Relaxed surfaces of TaO2F (P4/mmm)

Miller indices refer to the conventional cell with roughly a = 7.9 Å, c = 3.8 Å. A slab's termination, or an adsorbate's site, needn't be the most stable one. Unless it was free, the lattice is the bulk crystal's, which may come from another functional.

A (100) slab (16 F, 32 O and 16 Ta atoms), relaxed in r2SCAN:
64
Lattice="7.593 0 0 0 7.934 0 0 0 30.7679" pbc="T T F"
F 0 2.039 7.406
F 3.796 5.895 7.406
O 1.95 2.059 9.219
O 5.643 2.059 9.219
O 1.846 5.875 9.219
O 5.747 5.875 9.219
Ta 0 1.859 9.267
Ta 3.796 6.075 9.267
O 3.796 0.022 9.361
F 3.796 3.945 9.36
F 0 3.989 9.36
O 0 7.912 9.361
Ta 3.796 1.91 9.684
Ta 0 6.024 9.684
O 0 2.019 11.293
O 3.796 5.914 11.293
O 3.796 1.984 11.49
O 0 5.95 11.49
Ta 0 1.953 13.128
Ta 3.796 5.981 13.128
O 0 0.034 13.401
Ta 3.796 1.824 13.447
F 0 3.977 13.412
F 3.796 3.957 13.412
Ta 0 6.11 13.447
O 3.796 7.9 13.401
O 1.893 2.075 13.465
O 5.7 2.075 13.465
O 1.904 5.859 13.465
O 5.689 5.859 13.465
F 0 2.013 15.344
F 3.796 5.921 15.344
F 3.796 2.013 15.424
F 0 5.921 15.424
Ta 0 1.824 17.321
O 1.904 2.075 17.303
O 5.689 2.075 17.303
O 1.893 5.859 17.303
O 5.7 5.859 17.303
Ta 3.796 6.11 17.321
O 3.796 0.034 17.367
F 0 3.957 17.356
F 3.796 3.977 17.356
O 0 7.9 17.367
Ta 3.796 1.953 17.64
Ta 0 5.981 17.64
O 0 1.984 19.278
O 3.796 5.95 19.278
O 3.796 2.019 19.475
O 0 5.914 19.475
Ta 0 1.91 21.084
Ta 3.796 6.024 21.084
O 0 0.022 21.407
F 0 3.945 21.408
F 3.796 3.989 21.408
O 3.796 7.912 21.407
Ta 3.796 1.859 21.501
O 1.846 2.059 21.549
O 5.747 2.059 21.549
O 1.95 5.875 21.549
O 5.643 5.875 21.549
Ta 0 6.075 21.501
F 3.796 2.039 23.362
F 0 5.895 23.362

A (001) slab (12 F, 24 O and 12 Ta atoms), relaxed in r2SCAN:
48
Lattice="7.934 0 0 0 7.934 0 0 0 26.2895" pbc="T T F"
O 5.946 1.988 7.237
O 1.988 5.946 7.237
Ta 6.072 1.862 8.942
Ta 1.862 6.072 8.942
F 3.911 2.059 9.088
F 2.059 3.911 9.088
F 5.875 4.023 9.088
F 4.023 5.875 9.088
O 2.033 0.07 9.166
O 0.07 2.033 9.166
O 7.864 5.901 9.166
O 5.901 7.864 9.166
Ta 1.911 1.911 9.512
Ta 6.023 6.023 9.512
O 5.875 2.059 11.133
O 2.059 5.875 11.133
O 2.042 2.042 11.273
O 5.892 5.892 11.273
Ta 6.048 1.886 12.916
Ta 1.886 6.048 12.916
O 2.011 0 13.145
O 5.923 0 13.145
O 0 2.011 13.145
F 3.967 2.036 13.145
F 2.036 3.967 13.145
F 5.898 3.967 13.145
O 0 5.923 13.145
F 3.967 5.898 13.145
Ta 1.886 1.886 13.373
Ta 6.048 6.048 13.373
O 5.892 2.042 15.016
O 2.042 5.892 15.016
O 2.059 2.059 15.157
O 5.875 5.875 15.157
Ta 6.023 1.911 16.777
Ta 1.911 6.023 16.777
O 5.901 0.07 17.124
O 7.864 2.033 17.124
O 0.07 5.901 17.124
O 2.033 7.864 17.124
F 4.023 2.059 17.202
F 5.875 3.911 17.202
F 2.059 4.023 17.202
F 3.911 5.875 17.202
Ta 1.862 1.862 17.347
Ta 6.072 6.072 17.347
O 1.988 1.988 19.052
O 5.946 5.946 19.052

A (101) slab (12 F, 24 O and 12 Ta atoms), relaxed in r2SCAN:
48
Lattice="7.934 0 0 0 8.7955 0 0 0 25.1738" pbc="T T F"
F 2.714 3.836 7.022
F 5.23 3.84 7.016
O 2.09 7.503 8.238
O 5.842 7.504 8.237
O 0.002 3.429 8.253
Ta 1.846 3.276 8.55
Ta 6.091 3.278 8.546
O 2.198 1.525 8.897
O 5.735 1.527 8.893
Ta 1.905 8.473 9.65
Ta 6.028 8.475 9.647
O -0.001 8.632 9.736
O 2.254 4.266 9.975
O 5.681 4.268 9.971
F 3.967 8.508 10.056
F 1.954 6.829 10.894
F 5.98 6.83 10.892
O 5.99 0.642 11.649
O 1.942 0.641 11.652
O 0.001 4.992 11.659
F 3.967 5.232 11.788
Ta 1.889 5.057 11.965
Ta 6.048 5.059 11.962
O 2.071 3.277 12.589
O 5.863 3.278 12.585
Ta 1.886 1.496 13.211
Ta 6.045 1.498 13.209
F 3.967 1.323 13.385
O 7.933 1.563 13.515
O 1.944 5.913 13.525
O 5.992 5.914 13.522
F 1.954 8.521 14.281
F 5.98 8.522 14.28
F 3.967 6.842 15.118
O 2.253 2.287 15.202
O 5.68 2.288 15.198
O 0.001 6.718 15.437
Ta 1.906 6.875 15.526
Ta 6.029 6.878 15.524
O 2.199 5.028 16.281
O 5.736 5.03 16.276
Ta 1.842 3.277 16.627
Ta 6.088 3.278 16.624
O 7.932 3.126 16.921
O 2.092 7.847 16.937
O 5.844 7.847 16.936
F 2.704 2.714 18.158
F 5.22 2.719 18.152
